Relaxed surfaces of In2KN4H16Zn6MgF21 (P1)

Miller indices refer to the conventional cell with roughly a = 5.8 Å, b = 7.1 Å, c = 12.3 Å, alpha = 78.6°, beta = 103.7°, gamma = 90.0°. A slab's termination, or an adsorbate's site, needn't be the most stable one. Unless it was free, the lattice is the bulk crystal's, which may come from another functional.

A (001) slab (21 F, 16 H, 2 In, 1 K, 1 Mg, 4 N and 6 Zn atoms), relaxed in r2SCAN with the first 17 atoms held:
51
Lattice="5.7945 0 0 0.0006 7.0758 0 0 0 27.1764" pbc="T T F"
Mg 2.877 1.216 11.924
K 2.909 4.781 11.933
F 0.044 4.804 11.986
F 4.328 2.408 12.685
F 1.451 2.369 12.777
H 0.169 6.273 13.052
H 0.442 0.846 13.171
N 0.005 0.036 13.617
F 2.965 0.035 13.562
Zn 5.773 3.554 13.603
H 4.79 0.181 13.695
F 1.46 4.72 14.449
F 4.296 4.724 14.384
H 0.417 6.996 14.547
Zn 2.909 5.953 15.245
F 5.772 2.387 15.266
In 2.901 2.487 15.279
F 3.113 2.659 7.412
H 3.296 6.572 7.773
H 3.019 1.145 7.945
H 1.825 0.039 8.441
N 2.851 0.197 8.358
F 0.121 0.131 8.726
Zn 2.907 3.73 8.869
H 3.282 0.14 9.288
H 5.725 1.556 9.505
F 1.495 4.828 9.461
F 4.425 4.758 9.455
H 5.47 3.257 9.711
N 5.793 2.385 10.139
Zn 0.027 6.048 10.303
F 2.814 2.445 10.365
H 0.98 2.492 10.408
F 4.224 0.046 11.017
H 5.25 2.225 10.991
F 1.482 0.047 11.179
F 1.429 0.037 15.981
F 4.311 0.039 16.141
H 0.498 4.842 16.109
H 4.788 4.746 16.808
Zn 5.754 1.137 16.955
N 5.793 4.746 16.996
F 2.961 4.813 16.955
H 0.268 3.857 17.427
H 0.211 5.555 17.61
F 1.338 2.395 17.8
F 4.411 2.375 17.955
Zn 2.881 3.391 18.362
F 0.357 6.944 18.475
In 2.502 6.901 19.244
F 2.379 4.628 19.654

A (001) slab (21 F, 16 H, 2 In, 1 K, 1 Mg, 4 N and 6 Zn atoms), relaxed in r2SCAN with the first 20 atoms held:
51
Lattice="5.7945 0 0 0.0006 7.0758 0 0 0 27.1607" pbc="T T F"
H 2.313 0.883 11.792
N 2.892 0.051 11.932
F 5.772 0.1 11.969
Zn 2.902 3.584 11.95
H 2.297 6.309 12.083
H 3.486 0.168 12.757
F 4.39 4.725 12.827
F 1.499 4.829 12.783
H 5.638 1.616 12.985
H 5.372 3.264 13.177
N 5.79 2.425 13.592
Zn 0.021 5.994 13.638
F 2.826 2.46 13.657
H 1.005 2.555 13.705
F 4.282 0.048 14.397
F 1.476 0.042 14.466
H 5.351 2.268 14.502
Mg 2.877 1.216 15.245
F 0.044 4.804 15.307
K 2.909 4.781 15.253
F 2.743 4.939 7.35
H 2.325 1.787 7.737
H 2.748 3.434 7.83
H 3.856 2.244 8.318
N 2.851 2.479 8.26
F 5.592 2.418 8.74
Zn 2.748 5.986 8.851
H 2.469 2.482 9.209
F 1.408 0.175 9.269
F 4.204 0.053 9.436
In 5.695 4.329 10.057
Zn 5.737 1.113 10.224
F 3.04 4.667 10.266
F 1.493 2.411 11.025
F 4.415 2.485 11.124
H 3.487 7 11.11
F 4.318 2.43 16.006
F 1.454 2.297 16.119
H 0.187 6.269 16.461
H 0.568 0.835 16.621
F 3.035 0.058 16.847
Zn 5.739 3.505 16.941
N 0.042 0.043 17.018
H 4.837 0.27 17.003
F 1.488 4.64 17.648
F 4.39 4.819 17.841
H 0.352 6.972 17.978
Zn 2.86 5.807 18.304
F 0.139 2.333 18.522
In 2.23 2.296 19.239
F 1.982 7.01 19.419

A (111) slab (63 F, 48 H, 6 In, 3 K, 3 Mg, 12 N and 18 Zn atoms), relaxed in r2SCAN with the first 51 atoms held:
153
Lattice="9.1453 0 0 -1.7536 12.7674 0 0 0 26.724" pbc="T T F"
H 3.426 2.362 11.887
H 6.824 3.343 11.898
H 3.419 11.498 11.877
H 4.746 6.96 12.105
H 6.251 7.663 12.106
In 9.122 0.011 12.697
H 3.207 0.921 12.712
F 6.382 0.952 12.727
H 4.692 1.666 12.736
N 3.682 1.826 12.721
H 8.267 3.179 12.743
N 7.353 3.642 12.721
F 4.571 4.589 12.743
H 7.51 4.652 12.689
K 1.856 5.46 12.723
F 8.266 6.312 12.658
N 5.499 7.311 12.704
F 2.727 8.231 12.685
In 0.086 9.111 12.749
H 3.207 10.057 12.704
F 6.384 10.096 12.693
H 4.703 10.779 12.68
N 3.695 10.954 12.699
F 0.959 11.913 12.713
F 0.874 2.791 12.752
H 5.848 6.559 13.3
H 5.149 8.062 13.306
H 3.395 2.364 13.543
H 3.452 11.488 13.537
H 6.815 3.395 13.556
F 2.799 3.643 14.703
Mg 4.592 4.558 14.73
F 6.388 5.49 14.736
Zn 8.238 6.402 14.716
F 0.933 7.279 14.667
Zn 2.763 8.185 14.747
F 7.335 8.222 14.716
F 4.596 9.103 14.687
F 1.86 10.029 14.735
F 1.894 0.943 14.8
Zn 6.409 0.931 14.78
F 8.261 1.812 14.847
Zn 0.954 2.758 14.824
F 5.587 2.803 14.769
F 0.018 4.582 14.83
F 3.623 6.332 14.774
Zn 6.432 10.039 14.754
F -0.845 10.914 14.779
Zn 0.982 11.857 14.773
F 5.545 11.866 14.779
F 2.849 12.725 14.754
H 8.885 0.514 7.735
H 7.126 4.125 7.727
H 0.495 9.255 7.695
H 1.494 5.01 7.827
N 7.368 3.588 8.55
H 2.12 6.463 8.474
H -0.308 7.986 8.53
N -0.079 9.02 8.496
H -0.978 9.538 8.487
H -0.712 12.537 8.527
N -1.739 12.722 8.534
In 3.793 1.518 8.62
H 6.844 2.691 8.568
H 8.4 3.372 8.577
H 2.986 5.03 8.635
N 2.021 5.44 8.579
H 6.907 11.821 8.55
F 6.283 1.08 8.684
F 0.75 2.838 8.655
F 8.24 6.542 8.688
F 2.821 8.09 8.652
F 6.524 10.015 8.654
In 3.734 10.669 8.737
F 0.877 12.031 8.654
F 4.572 4.727 8.752
K 5.53 7.225 8.825
H 0.452 9.285 9.33
H 8.922 0.5 9.375
H 7.098 4.155 9.363
H 1.501 5.233 9.44
F 4.554 9.184 10.505
F 1.896 10.063 10.469
F 5.423 11.791 10.541
Zn 0.946 2.778 10.624
F 6.526 5.427 10.609
Mg -0.854 6.372 10.643
Zn 2.716 8.15 10.633
Zn 0.906 11.868 10.649
F 2.793 12.755 10.581
Zn 6.437 0.909 10.662
F 1.883 0.974 10.655
F 8.316 1.685 10.667
F 5.559 2.74 10.73
Zn 4.639 4.549 10.723
F 0.159 4.657 10.672
F 0.904 7.313 10.738
F 7.279 8.153 10.734
Zn 6.473 10.023 10.659
F -0.889 10.969 10.678
F 2.805 3.611 10.751
F 3.711 6.407 10.805
H 8.836 0.653 16.119
H 3.031 1.483 16.11
H -0.296 9.787 16.117
H 1.082 5.144 16.238
H 2.583 5.844 16.218
F 4.593 4.487 16.744
F 6.353 0.987 16.825
H 4.558 1.349 16.787
F 0.876 2.761 16.832
H 3.804 2.82 16.757
K 7.316 3.659 16.845
N 1.835 5.504 16.831
F 8.214 6.427 16.781
H -0.476 8.26 16.77
F 2.696 8.272 16.796
H 1.019 8.979 16.76
F 6.454 10.104 16.818
F 0.916 11.896 16.824
H 6.888 11.891 16.767
H -0.768 12.618 16.816
N 9.123 0.019 16.872
N 3.651 1.815 16.857
N 0.016 9.151 16.858
In 5.547 7.301 17.03
In 3.703 10.96 16.974
H 1.489 6.261 17.427
H 2.185 4.768 17.453
H 8.89 0.433 17.779
H 3.234 1.616 17.771
H -0.174 9.563 17.776
Zn 4.566 4.548 18.745
Zn 6.386 0.942 18.82
Mg 0.898 2.758 18.753
F 2.711 3.701 18.85
F 6.4 5.482 18.807
Zn -0.872 6.363 18.779
Zn 2.774 8.22 18.795
Zn 6.468 10.061 18.817
Zn 0.976 11.882 18.815
F 8.243 1.813 18.897
F 5.506 2.77 18.942
F -0.041 4.545 18.906
F 3.708 6.409 18.908
F 0.955 7.277 18.878
F 7.324 8.184 18.935
F 4.626 9.133 18.93
F 4.57 0.002 18.96
F 1.863 0.968 18.951
F 1.898 10.048 18.967
F -0.831 10.91 18.973
F 5.538 11.87 18.973

A (01-2) slab (63 F, 48 H, 6 In, 3 K, 3 Mg, 12 N and 18 Zn atoms), relaxed in r2SCAN with the first 51 atoms held:
153
Lattice="5.7945 0 0 -2.8951 20.2776 0 0 0 26.6636" pbc="T T F"
F 1.496 1.447 11.869
Zn 0.008 2.884 11.929
F 4.36 4.346 11.896
Zn 2.908 5.795 11.943
F 1.449 7.248 11.881
Zn 0.013 8.72 11.925
F -1.432 10.189 11.851
F 1.423 10.223 11.946
F -1.492 13.131 11.949
F 1.466 13.097 11.894
Zn -0.016 14.537 11.915
F 1.457 15.982 11.908
Mg 2.883 17.416 11.943
F 1.482 18.824 11.904
Zn 0.026 20.22 11.936
F 4.399 1.387 11.965
F 1.439 4.353 11.996
F 4.367 7.244 11.974
Zn 2.915 11.631 11.952
F -1.461 16.004 12.007
F -1.506 18.859 11.964
H 0.423 11.179 13.124
H -0.437 16.983 13.156
H -0.571 6.413 13.347
H 5.198 0.579 13.388
H 0.586 5.221 13.372
H -2.303 19.705 13.375
H 0.175 12.631 13.93
F 0.019 2.9 13.966
In 2.9 2.93 13.959
N 0.007 5.829 13.957
F 2.9 5.842 13.97
F -0.015 8.748 13.955
In 2.908 8.659 14.001
H -0.998 11.456 13.97
N 0.012 11.62 13.951
F 2.972 11.652 13.995
F 0.05 14.445 13.957
K 2.915 14.495 13.987
H 1.011 17.207 13.973
F 2.832 17.312 13.958
N 0.002 17.378 13.991
H -0.151 18.389 14.022
F -0.016 20.213 13.98
N 2.898 20.275 13.983
H 0.602 6.417 14.543
H 0.578 0.589 14.582
H -0.59 5.26 14.563
H 2.319 19.675 14.576
H 0.449 11.214 14.781
H -0.416 16.93 14.813
F 1.632 6.948 7.586
F 1.417 13.19 7.644
F 4.342 4.214 7.725
F 0.983 9.919 7.696
F 3.798 10.398 7.726
F -1.445 16.087 7.694
F 4.374 1.386 7.788
F 4.441 7.117 7.813
F -1.365 13.271 7.784
F 1.431 16.084 7.76
F -1.4 18.922 7.814
F 1.539 18.877 7.824
Zn 2.938 0.01 7.915
F 1.462 1.452 7.858
F 1.369 4.22 7.9
Zn 2.943 5.543 7.927
Zn 0.208 8.241 7.935
Zn 2.884 12.014 7.873
Zn 0.012 14.702 7.904
Zn 2.954 17.474 7.92
Mg -0.034 2.812 7.954
H 0.267 10.869 8.937
H 0.383 17.145 8.9
H 2.518 2.522 8.975
H -0.537 12.299 9.214
H 0.548 5.19 9.261
H -0.669 6.312 9.424
In 3.013 8.937 9.443
N -0.023 11.543 9.669
N 0.033 17.43 9.821
K -2.857 20.25 9.848
H 3.88 2.622 9.946
F -0.085 2.762 9.905
N 2.881 2.823 9.885
F 2.908 5.636 9.912
N 0.006 5.742 9.935
F -0.166 8.613 9.874
F 2.812 11.767 9.89
F 0.022 14.583 9.898
H -0.97 17.244 9.884
F 2.989 17.439 9.946
H 0.183 18.435 9.936
F 0.056 20.228 9.922
H 2.751 3.833 9.996
In 2.874 14.524 9.992
H 0.806 11.92 10.13
H -0.601 11.081 10.377
H 0.618 6.346 10.496
H 2.386 2.325 10.634
H -0.512 5.133 10.578
H 0.526 16.918 10.555
F 1.456 7.298 15.923
F 1.367 1.423 15.964
F 4.18 1.573 16.031
Zn 0.011 2.932 15.999
F 4.314 4.362 15.97
Zn 2.9 5.844 16.03
F 4.309 7.368 15.955
Zn -0.003 8.767 15.988
F 1.49 10.219 15.99
Mg 2.917 11.661 16.003
F -1.501 13.101 15.987
F 1.509 13.055 15.962
Zn 0.035 14.41 16.005
F -1.382 15.938 16.019
F 1.463 15.913 16.006
Zn 2.853 17.351 16.025
F 1.58 18.939 16.048
Zn -0.012 20.274 16.019
F 1.389 4.417 16.129
F -1.317 18.706 16.103
F -1.408 10.283 16.152
H 3.122 14.67 17.236
H 0.336 5.497 17.291
H -0.38 11.249 17.306
H 2.607 19.902 17.323
K 2.891 8.715 17.825
F 2.819 0.125 17.993
F -0.281 2.769 17.977
In 3.12 2.758 18
F 3.031 5.997 17.989
F 0.099 8.646 17.98
F 2.803 11.63 18.003
F 0.017 14.399 18.021
In -0.35 17.345 17.997
F 3.148 17.307 17.991
H -0.123 1.086 18.147
H 4.678 5.825 18.113
N -0.077 5.945 18.117
H 0.116 6.971 18.092
H 1.105 11.532 18.077
N 0.076 11.681 18.124
H -0.098 12.707 18.124
N 2.75 14.363 18.137
N 0.1 0.071 18.16
H 2.902 13.337 18.209
H 1.727 14.547 18.153
H -1.757 20.255 18.156
H 0.348 5.51 18.928
H -0.315 11.24 18.947
H 3.233 14.891 18.855
H 2.586 19.886 18.961

A (-112) slab (63 F, 48 H, 6 In, 3 K, 3 Mg, 12 N and 18 Zn atoms), relaxed in r2SCAN with the first 51 atoms held:
153
Lattice="9.146 0 0 -1.758 12.765 0 0 0 26.7638" pbc="T T F"
F 3.735 6.39 11.914
F 7.365 8.22 11.877
F 4.532 0.024 12.031
F 1.788 0.905 12.002
Zn 6.404 0.889 12.018
F 8.188 1.889 12.023
Zn 0.921 2.74 12.005
F 5.481 2.723 12.009
F 2.742 3.695 11.98
F 0.04 4.57 11.988
Zn 4.614 4.556 11.984
F 6.429 5.511 11.986
Zn -0.863 6.395 11.972
F 0.962 7.37 12.008
Zn 2.848 8.232 11.951
F 4.639 9.158 11.994
Mg 6.435 10.007 11.989
F 1.942 10.072 11.98
F -0.87 10.852 12.016
Zn 0.933 11.85 12.001
F 5.577 11.836 12.071
H 7.573 3.099 13.225
H 5.82 6.76 13.184
H 6.846 12.492 13.222
H 0.455 8.375 13.406
H -0.329 9.834 13.431
H 0.157 1.019 14.032
In 3.717 1.809 14.006
F 4.635 4.529 14.039
H 7.813 4.547 14.031
In 1.843 5.471 14.047
F -0.855 6.321 14.022
N 5.544 7.284 14.018
H 4.533 7.445 14.01
F 2.883 8.214 14.018
H 6.01 8.195 14.036
N 0.071 9.1 14.02
F 6.422 9.974 14.003
K 3.739 10.928 14.041
N 9.132 0.01 14.052
F 6.332 0.854 14.06
F 0.872 2.689 14.065
N 7.321 3.65 14.051
H 6.314 3.83 14.057
F 0.949 11.862 14.064
H -0.869 12.297 14.073
H -0.652 8.705 14.627
H 0.81 9.487 14.612
H 5.803 6.742 14.846
H 7.588 3.126 14.887
H 6.829 12.527 14.882
F 4.533 0.053 7.8
F 1.786 0.884 7.812
F 8.222 1.813 7.826
F 5.517 2.768 7.791
F 2.721 3.674 7.783
F 0.001 4.552 7.786
F 3.704 6.361 7.779
F 0.974 7.33 7.796
F 5.55 11.838 7.798
Zn 0.928 2.743 7.94
Zn 4.564 4.567 7.942
F 6.468 5.491 7.918
Zn -0.814 6.431 7.941
F 7.398 8.235 7.85
F 4.619 9.062 7.895
F 1.932 10.03 7.862
F -0.851 10.927 7.906
Zn 6.388 0.901 7.955
Mg 2.789 8.16 7.97
Zn 6.44 10.01 7.989
Zn 0.987 11.835 7.985
H 3.868 1.36 8.989
H 2.083 5.021 8.966
H 3.265 10.704 9.01
H 5.929 6.542 9.27
H 5.172 8.004 9.274
In -1.732 12.753 9.738
In 7.321 3.654 9.769
N 3.659 1.793 9.893
F 0.986 2.703 9.938
F 4.596 4.472 9.934
N 1.874 5.431 9.881
F -0.763 6.415 9.936
N 5.551 7.273 9.883
F 2.728 8.153 9.91
K 0.061 9.122 9.912
N 3.693 10.937 9.911
F 6.323 0.84 9.952
H 2.655 1.972 9.967
H 4.152 2.686 9.968
H 0.867 5.587 9.967
H 2.342 6.334 9.975
F 6.429 10.039 9.984
H 4.578 10.439 10.01
F 0.947 11.797 9.965
H 3.884 11.942 9.955
H 4.821 6.892 10.49
H 6.289 7.655 10.483
H 2.187 4.803 10.628
H 3.956 1.177 10.654
H 3.064 10.669 10.676
F 1.882 10.042 15.947
F 7.422 8.201 16.012
F 5.567 11.868 16.024
F 2.77 12.703 16.013
Zn 6.316 0.881 16.097
Zn 0.981 2.691 16.115
F 5.464 2.74 16.095
Zn 4.563 4.524 16.094
Zn -0.82 6.397 16.099
F 0.998 7.305 16.055
Zn 2.831 8.248 16.084
F 4.634 9.186 16.052
Zn 6.495 10.018 16.074
F -0.828 11.004 16.062
Mg 0.984 11.829 16.081
F 1.904 0.905 16.208
F 8.172 1.88 16.166
F 2.656 3.801 16.165
F -0.112 4.471 16.2
F 6.385 5.58 16.186
F 3.819 6.44 16.175
H 0.159 8.764 17.311
H 4.07 10.941 17.261
H 3.411 1.609 17.417
H 2.077 5.133 17.433
K 7.356 12.723 17.929
F 6.362 0.805 18.081
F 0.768 2.652 18.109
In 7.731 3.537 18.127
F 4.505 4.594 18.094
F -0.769 6.339 18.082
In 5.503 6.857 18.119
F 2.791 8.212 18.089
F 6.59 10.161 18.053
F 1.056 11.725 18.062
H 4.07 2.922 18.246
H 0.772 5.853 18.246
H 2.282 6.607 18.223
N -0.073 9.247 18.183
H -1.096 9.494 18.18
H 0.471 10.131 18.228
N 3.627 10.795 18.17
H 2.714 11.292 18.186
H 4.861 1.42 18.264
N 3.922 1.893 18.259
N 1.806 5.682 18.256
H 3.454 9.777 18.277
H 0.153 8.614 18.94
H 4.271 11.154 18.865
H 3.361 1.614 19.055
H 2.097 5.156 19.072
